Relaxed structures from a DFT study of octafluorocyclobutane adsorbed on hydroxylated monoclinic HfO2(-111), with 2.3 terminal OH and 2.3 bridging OH per nm²

They can include metastable forms and reference structures, such as a clean host or a free molecule. Learned potentials proposed many of the starting structures, and made any amorphous part.

A slab (C4F8H12Hf36O78), relaxed in r2SCAN+rVV10 with the first 45 atoms held:
138
Lattice="11.8704 0 0 -4.9449 11.0328 0 0 0 32" pbc="T T F"
H 5.751 0.775 5.004
H 0.148 4.439 5
H 6.411 8.122 5.001
O 6.536 0.742 5.556
O 0.933 4.409 5.553
O 7.196 8.091 5.554
H 7.313 2.317 5.789
H 1.708 5.995 5.787
H -3.897 9.674 5.787
O 7.827 3.063 6.194
O 2.221 6.74 6.193
O -3.384 10.418 6.194
O 10.59 0.437 6.717
O 4.985 4.115 6.717
O -0.62 7.793 6.717
O 4.18 0.523 6.891
O -1.425 4.201 6.891
O 4.84 7.878 6.891
O 1.743 1.992 7.309
Hf 9.5 2.307 7.263
O 8.008 5.67 7.308
Hf 3.895 5.984 7.263
O 2.403 9.348 7.307
Hf -1.71 9.662 7.263
Hf 6.26 0.164 7.485
O 8.253 0.694 7.528
Hf 3.756 2.563 7.468
Hf 0.655 3.841 7.484
O 2.648 4.372 7.528
Hf -1.849 6.241 7.467
Hf 6.92 7.519 7.484
O -2.957 8.05 7.527
Hf 4.416 9.918 7.467
Hf 0.508 0.409 7.787
Hf 6.774 4.087 7.787
Hf 1.168 7.764 7.787
O 5.817 2.115 8.188
O 0.213 5.793 8.187
O 6.478 9.47 8.187
O -0.555 2.245 8.378
O 5.71 5.923 8.378
O 0.104 9.6 8.378
O 8.502 3.201 8.729
O 2.897 6.879 8.728
O -2.708 10.556 8.728
O 3.697 2.765 9.434
O -1.905 6.444 9.434
O 4.36 10.123 9.436
O 6.614 0.146 9.788
O 1.009 3.825 9.787
O 7.273 7.505 9.788
O 0.206 0.299 9.94
O 6.47 3.978 9.938
O 0.866 7.654 9.938
Hf 5.491 1.977 10.296
Hf -0.113 5.654 10.296
Hf 6.15 9.334 10.3
Hf -0.266 2.276 10.548
Hf 0.392 9.632 10.545
O 4.224 0.413 10.618
O -1.378 4.09 10.619
Hf 5.997 5.956 10.551
O 4.884 7.769 10.615
O 9.628 1.68 10.678
Hf 8.512 3.495 10.749
O 4.021 5.358 10.677
O -1.586 9.037 10.675
Hf 2.909 7.171 10.753
Hf -2.7 10.849 10.753
Hf 8.365 0.118 10.989
Hf 2.756 3.796 10.986
Hf -2.85 7.475 10.984
O 8.036 5.473 11.349
O 1.771 1.792 11.359
O 2.43 9.146 11.358
O 7.238 1.952 11.498
O 1.633 5.629 11.505
O -3.976 9.305 11.51
O 4.548 3.008 11.843
O -1.052 6.685 11.846
O 5.212 10.357 11.859
O -0.277 2.531 12.58
O 5.984 6.221 12.583
O 0.376 9.885 12.576
O 8.81 3.521 12.916
O 3.207 7.197 12.929
O -2.408 10.877 12.925
O 2.426 3.657 13.085
O -3.176 7.337 13.08
O 3.083 11.019 13.083
Hf 1.471 1.677 13.515
Hf 7.742 5.356 13.499
Hf 2.126 9.034 13.505
O 5.591 1.388 13.724
O -0.003 5.068 13.744
Hf 7.588 1.931 13.794
Hf 4.495 3.208 13.806
Hf 1.99 5.603 13.807
Hf -1.107 6.887 13.809
O 6.251 8.745 13.779
Hf -3.621 9.276 13.811
Hf 5.151 10.571 13.829
O 0.246 0.092 14.011
Hf -1.257 3.467 14.038
O 6.505 3.772 13.978
O 0.905 7.448 14.009
Hf -0.6 10.823 14.035
Hf 5.01 7.138 14.065
O 9.657 1.572 14.413
O 4.062 5.236 14.416
O -1.544 8.921 14.408
O 3.264 1.661 14.577
O -2.334 5.337 14.567
O 3.9 9.03 14.563
O 0.419 2.712 15.104
O 6.728 6.362 15.076
O 1.08 10.075 15.101
H 0.935 3.462 15.503
H 7.236 7.106 15.493
H 1.588 10.831 15.496
O 7.271 1.388 15.725
O 1.708 5.018 15.739
O -3.879 8.665 15.74
H 8.051 1.37 16.285
H 2.511 4.958 16.264
H -3.072 8.618 16.259
F 5.546 10.196 16.474
F 4.878 7.48 16.638
F 2.853 8.189 17.12
C 4.134 8.326 17.403
C 4.713 9.79 17.443
F 3.721 10.676 17.591
F 6.698 9.188 18.67
C 5.4 9.464 18.816
C 4.532 8.161 18.916
F 5.183 7.045 19.228
F 3.474 8.325 19.718
F 5.22 10.365 19.778

A slab (C4F8H12Hf36O78), relaxed in r2SCAN+rVV10 with the first 45 atoms held:
138
Lattice="11.8704 0 0 -4.9449 11.0328 0 0 0 32" pbc="T T F"
H 5.751 0.775 5.004
H 0.148 4.439 5
H 6.411 8.122 5.001
O 6.536 0.742 5.556
O 0.933 4.409 5.553
O 7.196 8.091 5.554
H 7.313 2.317 5.789
H 1.708 5.995 5.787
H -3.897 9.674 5.787
O 7.827 3.063 6.194
O 2.221 6.74 6.193
O -3.384 10.418 6.194
O 10.59 0.437 6.717
O 4.985 4.115 6.717
O -0.62 7.793 6.717
O 4.18 0.523 6.891
O -1.425 4.201 6.891
O 4.84 7.878 6.891
O 1.743 1.992 7.309
Hf 9.5 2.307 7.263
O 8.008 5.67 7.308
Hf 3.895 5.984 7.263
O 2.403 9.348 7.307
Hf -1.71 9.662 7.263
Hf 6.26 0.164 7.485
O 8.253 0.694 7.528
Hf 3.756 2.563 7.468
Hf 0.655 3.841 7.484
O 2.648 4.372 7.528
Hf -1.849 6.241 7.467
Hf 6.92 7.519 7.484
O -2.957 8.05 7.527
Hf 4.416 9.918 7.467
Hf 0.508 0.409 7.787
Hf 6.774 4.087 7.787
Hf 1.168 7.764 7.787
O 5.817 2.115 8.188
O 0.213 5.793 8.187
O 6.478 9.47 8.187
O -0.555 2.245 8.378
O 5.71 5.923 8.378
O 0.104 9.6 8.378
O 8.502 3.201 8.729
O 2.897 6.879 8.728
O -2.708 10.556 8.728
O 3.698 2.767 9.435
O -1.906 6.446 9.436
O 4.36 10.122 9.434
O 6.613 0.147 9.785
O 1.007 3.827 9.788
O 7.275 7.503 9.79
O 0.206 0.299 9.939
O 6.47 3.977 9.939
O 0.866 7.654 9.94
Hf 5.491 1.977 10.296
Hf -0.117 5.657 10.3
Hf 6.152 9.332 10.296
Hf -0.268 2.278 10.547
Hf 5.998 5.955 10.546
Hf 0.393 9.632 10.547
O 4.224 0.413 10.615
O -1.382 4.09 10.616
O 4.885 7.769 10.614
O 9.627 1.681 10.678
O 4.019 5.359 10.677
O -1.583 9.036 10.683
Hf 8.511 3.493 10.753
Hf 2.906 7.173 10.752
Hf -2.699 10.85 10.752
Hf 8.361 0.118 10.986
Hf 2.754 3.796 10.986
Hf -2.846 7.471 10.993
O 1.768 1.795 11.356
O 8.034 5.469 11.357
O 2.432 9.15 11.356
O 7.235 1.948 11.502
O 1.63 5.628 11.508
O -3.972 9.306 11.505
O 4.549 3.006 11.847
O 5.211 10.361 11.848
O -1.058 6.672 11.859
O -0.278 2.545 12.58
O 5.983 6.216 12.576
O 0.388 9.903 12.575
O 8.803 3.514 12.919
O 3.205 7.202 12.921
O -2.407 10.885 12.921
O 2.423 3.661 13.086
O -3.182 7.337 13.09
O 3.089 11.017 13.085
Hf 1.473 1.682 13.51
Hf 7.731 5.354 13.508
Hf 2.132 9.038 13.51
O 5.597 1.393 13.744
O 6.256 8.748 13.743
Hf 7.591 1.925 13.808
Hf 4.495 3.211 13.81
O -0.008 5.073 13.782
Hf 1.986 5.609 13.799
Hf -1.118 6.889 13.833
Hf -3.618 9.284 13.803
Hf 5.155 10.566 13.812
O 0.242 0.097 14.001
Hf -1.262 3.465 14.045
O 6.506 3.771 14.006
Hf 5.008 7.147 14.039
O 0.905 7.455 13.973
Hf -0.598 10.824 14.036
O 9.667 1.568 14.416
O 4.06 5.244 14.405
O -1.547 8.931 14.395
O 3.264 1.666 14.574
O -2.362 5.327 14.56
O 3.924 9.019 14.576
O 0.427 2.704 15.102
O 6.684 6.39 15.101
O 1.077 10.064 15.101
H 0.942 3.442 15.51
H 7.201 7.142 15.498
H 1.592 10.811 15.506
O 7.306 1.335 15.734
O 7.968 8.691 15.729
O 1.737 5.052 15.752
H 2.573 4.99 16.225
H 8.094 1.294 16.282
F -0.668 6.852 16.338
H -3.119 8.649 16.283
F -0.787 4.723 16.952
C -0.621 5.969 17.372
F 1.544 7.068 17.812
F -2.499 7.333 18.189
C 0.612 6.26 18.302
C -1.591 6.413 18.523
F 1.157 5.136 18.778
F -2.186 5.367 19.105
C -0.359 6.938 19.342
F -0.271 8.273 19.317
F -0.268 6.492 20.593

A slab (C4F8H12Hf36O78), relaxed in r2SCAN+rVV10 with the first 45 atoms held:
138
Lattice="11.8704 0 0 -4.9449 11.0328 0 0 0 32" pbc="T T F"
H 5.751 0.775 5.004
H 0.148 4.439 5
H 6.411 8.122 5.001
O 6.536 0.742 5.556
O 0.933 4.409 5.553
O 7.196 8.091 5.554
H 7.313 2.317 5.789
H 1.708 5.995 5.787
H -3.897 9.674 5.787
O 7.827 3.063 6.194
O 2.221 6.74 6.193
O -3.384 10.418 6.194
O 10.59 0.437 6.717
O 4.985 4.115 6.717
O -0.62 7.793 6.717
O 4.18 0.523 6.891
O -1.425 4.201 6.891
O 4.84 7.878 6.891
O 1.743 1.992 7.309
Hf 9.5 2.307 7.263
O 8.008 5.67 7.308
Hf 3.895 5.984 7.263
O 2.403 9.348 7.307
Hf -1.71 9.662 7.263
Hf 6.26 0.164 7.485
O 8.253 0.694 7.528
Hf 3.756 2.563 7.468
Hf 0.655 3.841 7.484
O 2.648 4.372 7.528
Hf -1.849 6.241 7.467
Hf 6.92 7.519 7.484
O -2.957 8.05 7.527
Hf 4.416 9.918 7.467
Hf 0.508 0.409 7.787
Hf 6.774 4.087 7.787
Hf 1.168 7.764 7.787
O 5.817 2.115 8.188
O 0.213 5.793 8.187
O 6.478 9.47 8.187
O -0.555 2.245 8.378
O 5.71 5.923 8.378
O 0.104 9.6 8.378
O 8.502 3.201 8.729
O 2.897 6.879 8.728
O -2.708 10.556 8.728
O 3.7 2.767 9.435
O -1.907 6.445 9.434
O 4.359 10.124 9.436
O 6.615 0.147 9.79
O 1.008 3.825 9.785
O 7.272 7.505 9.788
O 0.205 0.299 9.94
O 6.471 3.977 9.939
O 0.865 7.655 9.939
Hf 5.492 1.977 10.297
Hf -0.114 5.654 10.295
Hf 6.147 9.335 10.3
Hf -0.267 2.277 10.546
Hf 5.997 5.955 10.547
Hf 0.393 9.632 10.546
O 4.225 0.413 10.615
O -1.381 4.091 10.616
O 4.884 7.768 10.617
O 9.627 1.681 10.683
O 4.021 5.358 10.677
O -1.585 9.037 10.678
Hf 8.511 3.495 10.752
Hf 2.905 7.171 10.753
Hf -2.698 10.851 10.751
Hf 8.365 0.116 10.994
Hf 2.756 3.796 10.986
Hf -2.85 7.473 10.985
O 1.772 1.794 11.355
O 8.034 5.473 11.355
O 2.43 9.147 11.358
O 7.238 1.95 11.507
O 1.629 5.626 11.502
O -3.974 9.306 11.507
O 4.551 3.006 11.849
O -1.056 6.684 11.847
O 5.209 10.353 11.859
O -0.271 2.548 12.574
O 5.987 6.218 12.579
O 0.378 9.892 12.577
O 8.8 3.533 12.92
O 3.195 7.191 12.919
O -2.4 10.881 12.92
O 2.427 3.66 13.085
O -3.182 7.338 13.084
O 3.085 11.012 13.093
Hf 1.472 1.683 13.51
Hf 7.735 5.361 13.512
Hf 2.128 9.031 13.511
O 5.595 1.393 13.747
O -0.009 5.072 13.742
Hf 7.592 1.929 13.807
Hf 4.495 3.211 13.813
Hf 1.985 5.602 13.807
Hf -1.111 6.889 13.81
O 6.257 8.75 13.769
Hf -3.619 9.286 13.793
Hf 5.15 10.566 13.833
O 0.246 0.098 13.978
Hf -1.261 3.471 14.031
O 6.507 3.774 14.007
Hf 5.002 7.144 14.042
O 0.901 7.448 14.007
Hf -0.597 10.823 14.039
O 9.664 1.582 14.387
O 4.059 5.245 14.413
O -1.549 8.922 14.406
O 3.261 1.664 14.577
O -2.342 5.345 14.574
O 3.911 8.999 14.562
O 0.411 2.708 15.104
O 6.686 6.388 15.103
O 1.078 10.066 15.1
H 0.927 3.458 15.504
H 7.199 7.131 15.508
H 1.597 10.815 15.501
O 7.316 1.329 15.732
O 1.698 5.008 15.733
O -3.886 8.721 15.743
H -3.062 8.664 16.235
H 8.098 1.286 16.288
H 2.485 4.97 16.282
F 5.479 10.578 16.334
F 0.544 0.114 17.113
C 6.306 10.617 17.419
F 5.767 8.206 17.496
C 6.282 9.234 18.168
F 9.403 0.942 18.315
C 10.5 0.246 18.628
F 7.47 8.916 18.689
F 4.046 9.445 19.071
C 5.308 9.855 19.24
F 11.32 0.99 19.376
F 5.677 9.705 20.511

A slab (C4F8H12Hf36O78), relaxed in r2SCAN+rVV10 with the first 45 atoms held:
138
Lattice="11.8704 0 0 -4.9449 11.0328 0 0 0 32" pbc="T T F"
H 5.751 0.775 5.004
H 0.148 4.439 5
H 6.411 8.122 5.001
O 6.536 0.742 5.556
O 0.933 4.409 5.553
O 7.196 8.091 5.554
H 7.313 2.317 5.789
H 1.708 5.995 5.787
H -3.897 9.674 5.787
O 7.827 3.063 6.194
O 2.221 6.74 6.193
O -3.384 10.418 6.194
O 10.59 0.437 6.717
O 4.985 4.115 6.717
O -0.62 7.793 6.717
O 4.18 0.523 6.891
O -1.425 4.201 6.891
O 4.84 7.878 6.891
O 1.743 1.992 7.309
Hf 9.5 2.307 7.263
O 8.008 5.67 7.308
Hf 3.895 5.984 7.263
O 2.403 9.348 7.307
Hf -1.71 9.662 7.263
Hf 6.26 0.164 7.485
O 8.253 0.694 7.528
Hf 3.756 2.563 7.468
Hf 0.655 3.841 7.484
O 2.648 4.372 7.528
Hf -1.849 6.241 7.467
Hf 6.92 7.519 7.484
O -2.957 8.05 7.527
Hf 4.416 9.918 7.467
Hf 0.508 0.409 7.787
Hf 6.774 4.087 7.787
Hf 1.168 7.764 7.787
O 5.817 2.115 8.188
O 0.213 5.793 8.187
O 6.478 9.47 8.187
O -0.555 2.245 8.378
O 5.71 5.923 8.378
O 0.104 9.6 8.378
O 8.502 3.201 8.729
O 2.897 6.879 8.728
O -2.708 10.556 8.728
O 3.698 2.767 9.435
O -1.906 6.447 9.436
O 4.36 10.122 9.434
O 6.614 0.147 9.785
O 1.007 3.827 9.788
O 7.276 7.503 9.79
O 0.206 0.299 9.939
O 6.47 3.977 9.939
O 0.866 7.654 9.94
Hf 5.491 1.977 10.296
Hf -0.117 5.657 10.3
Hf 6.153 9.332 10.296
Hf -0.268 2.278 10.547
Hf 5.998 5.955 10.546
Hf 0.393 9.632 10.547
O 4.224 0.413 10.615
O -1.381 4.09 10.616
O 4.885 7.769 10.614
O 9.627 1.681 10.678
O 4.019 5.359 10.677
O -1.582 9.036 10.684
Hf 8.511 3.493 10.753
Hf 2.907 7.173 10.752
Hf -2.699 10.85 10.752
Hf 8.361 0.118 10.986
Hf 2.755 3.796 10.986
Hf -2.845 7.471 10.993
O 1.769 1.795 11.356
O 8.035 5.47 11.358
O 2.433 9.15 11.356
O 7.235 1.949 11.502
O 1.63 5.628 11.508
O -3.972 9.306 11.506
O 4.549 3.006 11.847
O 5.212 10.361 11.848
O -1.058 6.672 11.859
O -0.277 2.545 12.58
O 5.984 6.216 12.576
O 0.389 9.903 12.575
O 8.803 3.514 12.919
O 3.206 7.203 12.92
O -2.407 10.886 12.921
O 2.424 3.661 13.085
O -3.181 7.336 13.09
O 3.09 11.017 13.085
Hf 1.473 1.682 13.511
Hf 7.731 5.354 13.508
Hf 2.133 9.038 13.51
O 5.597 1.394 13.744
O 6.256 8.749 13.744
Hf 7.591 1.925 13.808
Hf 4.495 3.211 13.81
O -0.008 5.073 13.782
Hf 1.987 5.61 13.797
Hf -1.117 6.889 13.833
Hf -3.618 9.284 13.804
Hf 5.156 10.566 13.812
O 0.243 0.097 14.002
Hf -1.262 3.465 14.044
O 6.507 3.771 14.006
Hf 5.009 7.147 14.039
O 0.906 7.455 13.972
Hf -0.598 10.824 14.035
O 9.667 1.569 14.415
O 4.061 5.244 14.405
O -1.546 8.932 14.394
O 3.264 1.666 14.574
O -2.36 5.327 14.562
O 3.924 9.02 14.576
O 0.426 2.706 15.102
O 6.685 6.391 15.101
O 1.077 10.064 15.101
H 0.942 3.445 15.51
H 7.201 7.142 15.498
H 1.592 10.811 15.506
O 7.306 1.335 15.734
O 1.738 5.05 15.75
O 7.971 8.689 15.729
H 2.574 4.986 16.222
H 8.094 1.295 16.282
F -0.673 6.877 16.338
H -3.116 8.645 16.283
F -0.771 4.759 16.988
C -0.594 6.01 17.384
F 1.583 7.118 17.745
F -2.455 7.382 18.228
C 0.664 6.32 18.275
C -1.532 6.474 18.554
F 1.221 5.208 18.763
F -2.103 5.438 19.175
C -0.28 7.021 19.326
F -0.196 8.355 19.265
F -0.152 6.607 20.584
